Relaxed structures: Pmmn Cu3Al(001) on P63/mmc WSe2(0001)

4 cells of Cu3Al(001) on 9 of WSe2(0001), with [2-10] along [11-20]; the film is strained by +2.6% and −2.9% in the plane and +0.6% along its normal. The learned potential PET-MAD placed the film on the substrate, for up to three pairs of terminations. DFT then relaxed up to 6 Å on each side of the interface, with the rest of the substrate held and the rest of the film rigid, and the same atoms of each slab alone.

The interface (24 Al, 72 Cu, 72 Se and 36 W atoms), relaxed in r2SCAN+rVV10:
204
Lattice="9.8979 0 0 -4.949 8.5719 0 0 0 50.4" pbc="T T F"
Se 1.656 0.946 6.557
Se 4.955 0.946 6.557
Se 8.255 0.946 6.557
Se 0.006 3.803 6.557
Se 3.306 3.803 6.557
Se 6.605 3.803 6.557
Se -1.643 6.66 6.557
Se 1.656 6.66 6.557
Se 4.955 6.66 6.557
W 0.004 1.898 8.221
W 3.303 1.898 8.221
W 6.602 1.898 8.221
W -1.646 4.755 8.221
W 1.653 4.755 8.221
W 4.953 4.755 8.221
W -3.296 7.613 8.221
W 0.004 7.613 8.221
W 3.303 7.613 8.221
Se 1.654 0.945 9.881
Se 4.953 0.945 9.881
Se 8.252 0.945 9.881
Se 0.004 3.802 9.881
Se 3.303 3.802 9.881
Se 6.603 3.802 9.881
Se -1.646 6.66 9.881
Se 1.653 6.66 9.881
Se 4.953 6.66 9.881
Se 0 1.905 13.197
Se 3.299 1.905 13.197
Se 6.599 1.905 13.197
Se -1.65 4.762 13.197
Se 1.65 4.762 13.197
Se 4.949 4.762 13.197
Se -3.299 7.619 13.197
Se 0 7.619 13.197
Se 3.299 7.619 13.197
W 1.65 0.952 14.863
W 4.949 0.952 14.863
W 8.248 0.952 14.863
W 0 3.81 14.863
W 3.299 3.81 14.863
W 6.599 3.81 14.863
W -1.65 6.667 14.863
W 1.65 6.667 14.863
W 4.949 6.667 14.863
Se 0 1.905 16.53
Se 3.299 1.905 16.53
Se 6.599 1.905 16.53
Se -1.65 4.762 16.53
Se 1.65 4.762 16.53
Se 4.949 4.762 16.53
Se -3.299 7.619 16.53
Se 0 7.619 16.53
Se 3.299 7.619 16.53
Se 1.65 0.952 19.739
Se 4.949 0.952 19.739
Se 8.248 0.952 19.739
Se 0 3.81 19.739
Se 3.299 3.81 19.739
Se 6.599 3.81 19.739
Se -1.65 6.667 19.739
Se 1.65 6.667 19.739
Se 4.949 6.667 19.739
W 0 1.905 21.405
W 3.299 1.905 21.405
W 6.599 1.905 21.405
W -1.65 4.762 21.405
W 1.65 4.762 21.405
W 4.949 4.762 21.405
W -3.299 7.619 21.405
W 0 7.619 21.405
W 3.299 7.619 21.405
Se 1.65 0.952 23.071
Se 4.949 0.952 23.071
Se 8.248 0.952 23.071
Se 0 3.81 23.071
Se 3.299 3.81 23.071
Se 6.599 3.81 23.071
Se -1.65 6.667 23.071
Se 1.65 6.667 23.071
Se 4.949 6.667 23.071
Se -3.317 7.644 26.239
Se -0.024 1.935 26.258
Se 3.292 1.941 26.302
Se 6.567 1.925 26.28
Se -1.67 4.78 26.265
Se 1.643 4.795 26.299
Se 4.921 4.776 26.292
Se -0.006 7.646 26.308
Se 3.261 7.635 26.289
W 1.623 0.965 27.918
W 8.227 0.984 27.93
W -0.015 3.837 27.934
W 6.587 3.827 27.943
W -1.686 6.69 27.924
W 4.944 6.702 27.922
W 4.933 0.98 27.973
W 3.272 3.841 27.979
W 1.63 6.679 27.986
Se -0.019 1.925 29.584
Se 3.251 1.904 29.634
Se 6.599 1.93 29.631
Se -1.667 4.791 29.594
Se 4.955 4.821 29.626
Se -3.327 7.645 29.586
Se -0.064 7.639 29.643
Se 3.319 7.658 29.619
Se 1.607 4.764 29.66
Cu 2.843 1.358 32.079
Cu 5.215 5.564 32.089
Cu 3.961 7.725 32.076
Cu -0.865 7.773 32.089
Cu 7.706 1.335 32.197
Cu 1.541 3.479 32.186
Cu 6.498 3.455 32.237
Cu 0.301 5.59 32.215
Cu -3.406 7.752 32.717
Al 0.315 1.314 32.832
Cu 5.257 1.321 32.933
Cu -0.93 3.461 32.922
Al 4.017 3.463 32.929
Al -2.174 5.623 32.878
Cu 2.786 5.608 32.9
Al 1.547 7.747 32.929
Al 3.38 0.231 34.268
Cu 8.361 0.249 34.345
Cu 2.167 2.383 34.347
Al 4.664 6.691 34.255
Al 7.117 2.395 34.397
Al 0.935 4.535 34.375
Cu 5.873 4.544 34.378
Cu -0.309 6.686 34.371
Cu 0.935 0.238 35.131
Cu -2.793 6.698 35.144
Cu 5.873 0.252 35.179
Cu -0.296 2.382 35.162
Cu 4.632 2.385 35.182
Cu -1.547 4.545 35.167
Cu 3.408 4.546 35.175
Cu 2.184 6.676 35.174
Cu 2.773 1.311 36.556
Cu 7.749 1.313 36.581
Cu 1.558 3.457 36.577
Cu 6.493 3.473 36.588
Cu 0.309 5.614 36.583
Cu 5.267 5.621 36.563
Cu -0.933 7.753 36.566
Cu 4.036 7.752 36.557
Al 0.313 1.322 37.402
Cu 5.263 1.323 37.386
Cu -0.924 3.466 37.386
Al 4.025 3.465 37.402
Al -2.161 5.608 37.402
Cu 2.788 5.609 37.386
Cu -3.398 7.752 37.386
Al 1.55 7.751 37.402
Al 3.407 0.251 38.821
Cu 8.355 0.25 38.836
Cu 2.169 2.393 38.836
Al 7.118 2.393 38.821
Al 0.932 4.536 38.821
Cu 5.881 4.536 38.836
Cu -0.306 6.679 38.836
Al 4.644 6.679 38.821
Cu 0.933 0.247 39.604
Cu 5.878 0.252 39.603
Cu -0.308 2.395 39.603
Cu 4.645 2.39 39.604
Cu -1.541 4.533 39.604
Cu 3.404 4.538 39.603
Cu -2.782 6.681 39.603
Cu 2.171 6.676 39.604
Cu 2.79 1.315 41.067
Cu 7.732 1.327 41.066
Cu 1.546 3.47 41.066
Cu 6.502 3.458 41.067
Cu 0.316 5.601 41.067
Cu 5.257 5.613 41.066
Cu 4.028 7.744 41.067
Cu -0.929 7.756 41.066
Al 0.312 1.322 41.795
Cu 5.26 1.32 41.78
Cu -0.926 3.463 41.78
Al 4.024 3.465 41.795
Al -2.162 5.608 41.795
Cu 2.786 5.606 41.78
Cu -3.401 7.749 41.78
Al 1.549 7.751 41.795
Cu 8.352 0.247 43.331
Cu 2.166 2.39 43.331
Cu 5.877 4.533 43.331
Cu -0.309 6.676 43.331
Al 3.401 0.246 43.427
Al 7.113 2.389 43.427
Al 0.926 4.532 43.427
Al 4.638 6.675 43.427
Cu 5.878 0.239 43.951
Cu 0.924 0.25 43.95
Cu -0.308 2.382 43.951
Cu 4.636 2.393 43.95
Cu -1.551 4.536 43.95
Cu 3.404 4.525 43.951
Cu -2.782 6.668 43.951
Cu 2.161 6.679 43.95

The strained slab of Pmmn Cu3Al(001) alone (24 Al and 72 Cu atoms), relaxed in r2SCAN+rVV10:
96
Lattice="9.8979 0 0 -4.949 8.5719 0 0 0 25.6" pbc="T T F"
Cu 2.8 1.313 6.936
Cu 7.738 1.337 6.936
Cu 1.552 3.48 6.936
Cu 6.512 3.456 6.936
Cu 0.326 5.599 6.936
Cu 5.264 5.623 6.936
Cu 4.037 7.742 6.936
Cu -0.922 7.766 6.936
Al 0.321 1.326 7.504
Al 4.032 3.469 7.504
Al -2.154 5.612 7.504
Al 1.558 7.755 7.504
Cu 5.27 1.326 7.551
Cu -0.916 3.469 7.551
Cu 2.795 5.612 7.551
Cu -3.391 7.755 7.551
Al 3.416 0.255 9.088
Cu 8.366 0.255 9.107
Cu 2.179 2.398 9.107
Al 7.128 2.398 9.088
Al 0.942 4.541 9.088
Cu 5.891 4.541 9.107
Cu -0.295 6.684 9.107
Al 4.653 6.684 9.088
Cu 0.943 0.255 9.84
Cu 5.891 0.256 9.84
Cu -0.296 2.399 9.84
Cu 4.655 2.398 9.84
Cu -1.532 4.541 9.84
Cu 3.416 4.542 9.84
Cu -2.77 6.685 9.84
Cu 2.18 6.684 9.84
Cu 2.795 1.33 11.291
Cu 7.753 1.325 11.29
Cu 1.566 3.468 11.29
Cu 6.507 3.473 11.291
Cu 0.321 5.616 11.291
Cu 5.278 5.611 11.29
Cu -0.908 7.754 11.29
Cu 4.032 7.759 11.291
Al 0.325 1.328 12.09
Cu 5.274 1.328 12.074
Cu -0.912 3.471 12.074
Al 4.037 3.471 12.09
Al -2.15 5.614 12.09
Cu 2.8 5.614 12.074
Cu -3.386 7.757 12.074
Al 1.562 7.757 12.09
Al 3.418 0.256 13.509
Cu 8.367 0.256 13.524
Cu 2.18 2.399 13.524
Al 7.13 2.399 13.509
Al 0.944 4.542 13.509
Cu 5.892 4.542 13.524
Cu -0.294 6.685 13.524
Al 4.656 6.685 13.509
Cu 0.945 0.253 14.292
Cu 5.89 0.258 14.291
Cu -0.296 2.4 14.291
Cu 4.657 2.396 14.292
Cu -1.529 4.538 14.292
Cu 3.416 4.543 14.291
Cu -2.771 6.686 14.291
Cu 2.183 6.681 14.292
Cu 2.802 1.32 15.755
Cu 7.743 1.332 15.754
Cu 1.557 3.475 15.754
Cu 6.514 3.463 15.755
Cu 0.328 5.606 15.755
Cu 5.269 5.619 15.754
Cu 4.039 7.749 15.755
Cu -0.917 7.761 15.754
Al 0.324 1.327 16.483
Cu 5.272 1.325 16.468
Cu -0.914 3.468 16.468
Al 4.036 3.47 16.483
Al -2.151 5.613 16.483
Cu 2.797 5.611 16.468
Cu -3.389 7.754 16.468
Al 1.561 7.756 16.483
Cu 8.363 0.252 18.019
Cu 2.177 2.395 18.019
Cu 5.889 4.538 18.019
Cu -0.297 6.681 18.019
Al 3.413 0.252 18.115
Al 7.124 2.395 18.115
Al 0.938 4.538 18.115
Al 4.65 6.681 18.115
Cu 5.89 0.244 18.639
Cu 0.936 0.256 18.638
Cu -0.296 2.387 18.639
Cu 4.647 2.399 18.638
Cu -1.539 4.542 18.638
Cu 3.415 4.53 18.639
Cu -2.771 6.673 18.639
Cu 2.173 6.685 18.638

The interface (24 Al, 72 Cu, 72 Se and 36 W atoms), relaxed in r2SCAN+rVV10:
204
Lattice="9.8979 0 0 -4.949 8.5719 0 0 0 51.2" pbc="T T F"
Se 1.656 0.946 6.884
Se 4.955 0.946 6.884
Se 8.255 0.946 6.884
Se 0.006 3.803 6.884
Se 3.306 3.803 6.884
Se 6.605 3.803 6.884
Se -1.643 6.66 6.884
Se 1.656 6.66 6.884
Se 4.955 6.66 6.884
W 0.004 1.898 8.548
W 3.303 1.898 8.548
W 6.602 1.898 8.548
W -1.646 4.755 8.548
W 1.653 4.755 8.548
W 4.953 4.755 8.548
W -3.296 7.613 8.548
W 0.004 7.613 8.548
W 3.303 7.613 8.548
Se 1.654 0.945 10.208
Se 4.953 0.945 10.208
Se 8.252 0.945 10.208
Se 0.004 3.802 10.208
Se 3.303 3.802 10.208
Se 6.603 3.802 10.208
Se -1.646 6.66 10.208
Se 1.653 6.66 10.208
Se 4.953 6.66 10.208
Se 0 1.905 13.524
Se 3.299 1.905 13.524
Se 6.599 1.905 13.524
Se -1.65 4.762 13.524
Se 1.65 4.762 13.524
Se 4.949 4.762 13.524
Se -3.299 7.619 13.524
Se 0 7.619 13.524
Se 3.299 7.619 13.524
W 1.65 0.952 15.19
W 4.949 0.952 15.19
W 8.248 0.952 15.19
W 0 3.81 15.19
W 3.299 3.81 15.19
W 6.599 3.81 15.19
W -1.65 6.667 15.19
W 1.65 6.667 15.19
W 4.949 6.667 15.19
Se 0 1.905 16.857
Se 3.299 1.905 16.857
Se 6.599 1.905 16.857
Se -1.65 4.762 16.857
Se 1.65 4.762 16.857
Se 4.949 4.762 16.857
Se -3.299 7.619 16.857
Se 0 7.619 16.857
Se 3.299 7.619 16.857
Se 1.65 0.952 20.066
Se 4.949 0.952 20.066
Se 8.248 0.952 20.066
Se 0 3.81 20.066
Se 3.299 3.81 20.066
Se 6.599 3.81 20.066
Se -1.65 6.667 20.066
Se 1.65 6.667 20.066
Se 4.949 6.667 20.066
W 0 1.905 21.732
W 3.299 1.905 21.732
W 6.599 1.905 21.732
W -1.65 4.762 21.732
W 1.65 4.762 21.732
W 4.949 4.762 21.732
W -3.299 7.619 21.732
W 0 7.619 21.732
W 3.299 7.619 21.732
Se 1.65 0.952 23.398
Se 4.949 0.952 23.398
Se 8.248 0.952 23.398
Se 0 3.81 23.398
Se 3.299 3.81 23.398
Se 6.599 3.81 23.398
Se -1.65 6.667 23.398
Se 1.65 6.667 23.398
Se 4.949 6.667 23.398
Se -0.001 1.902 26.605
Se 3.286 1.889 26.592
Se 6.587 1.896 26.566
Se 1.632 4.742 26.584
Se 4.936 4.747 26.568
Se -1.65 4.756 26.605
Se -3.299 7.61 26.596
Se -0.024 7.605 26.596
Se 3.291 7.61 26.556
W 8.225 0.935 28.235
W 4.954 0.953 28.246
W 3.288 3.802 28.245
W 6.584 3.792 28.239
W 1.654 6.653 28.229
W 4.934 6.657 28.23
W 1.641 0.932 28.268
W -0.003 3.808 28.275
W -1.673 6.65 28.28
Se -0.024 1.873 29.923
Se 3.302 1.899 29.927
Se 6.595 1.898 29.923
Se -1.682 4.737 29.946
Se 1.663 4.779 29.947
Se 4.934 4.758 29.895
Se 0.019 7.61 29.907
Se 3.288 7.601 29.896
Se -3.345 7.601 29.959
Cu 2.041 5.258 32.51
Cu -4.024 7.477 32.514
Al -0.344 1.039 32.589
Al 0.81 7.421 32.588
Cu 4.564 1.016 32.713
Cu -1.635 3.147 32.692
Al 3.307 3.139 32.672
Al -2.835 5.309 32.668
Cu 7.047 0.994 33.307
Cu 5.795 3.164 33.344
Cu 4.559 5.307 33.301
Cu 3.332 7.437 33.253
Cu 2.089 1.015 33.38
Cu 0.852 3.153 33.37
Cu -0.38 5.298 33.363
Cu -1.613 7.438 33.378
Cu -1.004 2.076 34.817
Cu 3.952 2.086 34.85
Cu -2.235 4.227 34.84
Cu 2.707 4.246 34.802
Cu -3.493 6.383 34.799
Cu 1.495 6.362 34.761
Cu -4.716 8.493 34.767
Cu 0.241 8.508 34.822
Cu 1.471 2.085 35.599
Al 6.425 2.078 35.596
Al 0.239 4.229 35.618
Cu 5.183 4.238 35.577
Cu -0.997 6.368 35.597
Al 3.947 6.376 35.591
Al -2.239 8.512 35.62
Cu 2.716 8.503 35.565
Al -0.384 1.003 37.028
Cu 4.574 1.012 37.046
Cu -1.62 3.15 37.047
Al 3.328 3.165 37.036
Al -2.861 5.306 37.034
Cu 2.096 5.307 37.047
Cu -4.102 7.443 37.043
Al 0.865 7.437 37.029
Cu 2.091 1.014 37.845
Cu 7.043 1.013 37.846
Cu 0.857 3.156 37.846
Cu 5.803 3.157 37.845
Cu -0.383 5.3 37.845
Cu 4.569 5.299 37.846
Cu -1.617 7.442 37.846
Cu 3.328 7.443 37.845
Cu -1.002 2.086 39.264
Cu 3.95 2.085 39.264
Cu -2.236 4.228 39.264
Cu 2.71 4.229 39.264
Cu -3.476 6.372 39.264
Cu 1.476 6.37 39.264
Cu -4.71 8.514 39.264
Cu 0.236 8.515 39.264
Cu 1.474 2.084 40.035
Al 6.423 2.085 40.038
Al 0.237 4.228 40.038
Cu 5.186 4.227 40.035
Cu -1 6.37 40.035
Al 3.949 6.371 40.038
Al -2.237 8.514 40.038
Cu 2.711 8.513 40.035
Al -0.383 1.013 41.496
Cu 4.566 1.012 41.52
Cu -1.62 3.155 41.52
Al 3.329 3.156 41.496
Al -2.857 5.299 41.496
Cu 2.092 5.298 41.52
Cu -4.095 7.441 41.52
Al 0.854 7.441 41.496
Cu 2.091 1.013 42.237
Cu 7.04 1.01 42.237
Cu 0.854 3.153 42.237
Cu 5.803 3.156 42.237
Cu -0.383 5.299 42.237
Cu 4.566 5.296 42.237
Cu -1.62 7.439 42.237
Cu 3.328 7.442 42.237
Cu -0.997 2.078 43.771
Cu 3.947 2.085 43.77
Cu -2.239 4.228 43.77
Cu 2.714 4.221 43.771
Cu -3.472 6.364 43.771
Cu 1.473 6.371 43.77
Cu -4.713 8.514 43.77
Cu 0.24 8.507 43.771
Cu 1.474 2.083 44.395
Al 6.423 2.083 44.444
Al 0.236 4.226 44.444
Cu 5.186 4.226 44.395
Cu -1 6.369 44.395
Al 3.948 6.369 44.444
Al -2.238 8.512 44.444
Cu 2.712 8.512 44.395

The strained slab of Pmmn Cu3Al(001) alone (24 Al and 72 Cu atoms), relaxed in r2SCAN+rVV10:
96
Lattice="9.8979 0 0 -4.949 8.5719 0 0 0 25.6" pbc="T T F"
Al -0.377 1.013 6.903
Cu 4.572 1.013 6.949
Cu -1.614 3.156 6.949
Al 3.335 3.156 6.903
Al -2.851 5.299 6.903
Cu 2.098 5.299 6.949
Cu -4.089 7.442 6.949
Al 0.86 7.442 6.903
Cu 2.097 1.014 7.567
Cu 7.048 1.011 7.567
Cu 0.862 3.154 7.567
Cu 5.809 3.157 7.567
Cu -0.377 5.3 7.567
Cu 4.573 5.297 7.567
Cu -1.613 7.44 7.567
Cu 3.334 7.443 7.567
Cu -0.996 2.087 9.097
Cu 3.956 2.084 9.097
Cu -2.23 4.227 9.097
Cu 2.716 4.23 9.097
Cu -3.47 6.373 9.097
Cu 1.482 6.37 9.097
Cu -4.704 8.513 9.097
Cu 0.241 8.516 9.097
Cu 1.481 2.086 9.819
Al 6.43 2.086 9.846
Al 0.243 4.229 9.846
Cu 5.192 4.229 9.819
Cu -0.994 6.372 9.819
Al 3.955 6.372 9.846
Al -2.231 8.515 9.846
Cu 2.718 8.515 9.819
Al -0.375 1.015 11.302
Cu 4.574 1.015 11.306
Cu -1.612 3.158 11.306
Al 3.337 3.158 11.302
Al -2.849 5.301 11.302
Cu 2.099 5.301 11.306
Cu -4.087 7.444 11.306
Al 0.862 7.444 11.302
Cu 2.098 1.016 12.09
Cu 7.05 1.015 12.091
Cu 0.864 3.158 12.091
Cu 5.81 3.159 12.09
Cu -0.376 5.302 12.09
Cu 4.576 5.301 12.091
Cu -1.61 7.444 12.091
Cu 3.335 7.445 12.09
Cu -0.995 2.088 13.509
Cu 3.957 2.087 13.509
Cu -2.229 4.23 13.509
Cu 2.717 4.231 13.509
Cu -3.469 6.374 13.509
Cu 1.483 6.372 13.509
Cu -4.703 8.515 13.509
Cu 0.243 8.517 13.509
Cu 1.481 2.086 14.28
Al 6.43 2.087 14.283
Al 0.244 4.23 14.283
Cu 5.193 4.229 14.28
Cu -0.993 6.372 14.28
Al 3.956 6.373 14.283
Al -2.23 8.516 14.283
Cu 2.718 8.515 14.28
Al -0.376 1.015 15.741
Al 3.336 3.158 15.741
Al -2.851 5.301 15.741
Al 0.861 7.443 15.741
Cu 4.573 1.014 15.765
Cu -1.613 3.157 15.765
Cu 2.099 5.3 15.765
Cu -4.088 7.443 15.765
Cu 2.098 1.015 16.482
Cu 7.047 1.012 16.482
Cu 0.861 3.155 16.482
Cu 5.81 3.158 16.482
Cu -0.376 5.301 16.482
Cu 4.573 5.298 16.482
Cu -1.613 7.441 16.482
Cu 3.335 7.444 16.482
Cu -0.99 2.08 18.016
Cu 3.954 2.087 18.015
Cu -2.232 4.23 18.015
Cu 2.721 4.223 18.016
Cu -3.465 6.366 18.016
Cu 1.48 6.373 18.015
Cu -4.707 8.516 18.015
Cu 0.247 8.509 18.016
Cu 1.481 2.085 18.64
Cu 5.193 4.228 18.64
Cu -0.993 6.371 18.64
Cu 2.718 8.514 18.64
Al 6.429 2.085 18.689
Al 0.243 4.228 18.689
Al 3.955 6.371 18.689
Al -2.231 8.514 18.689
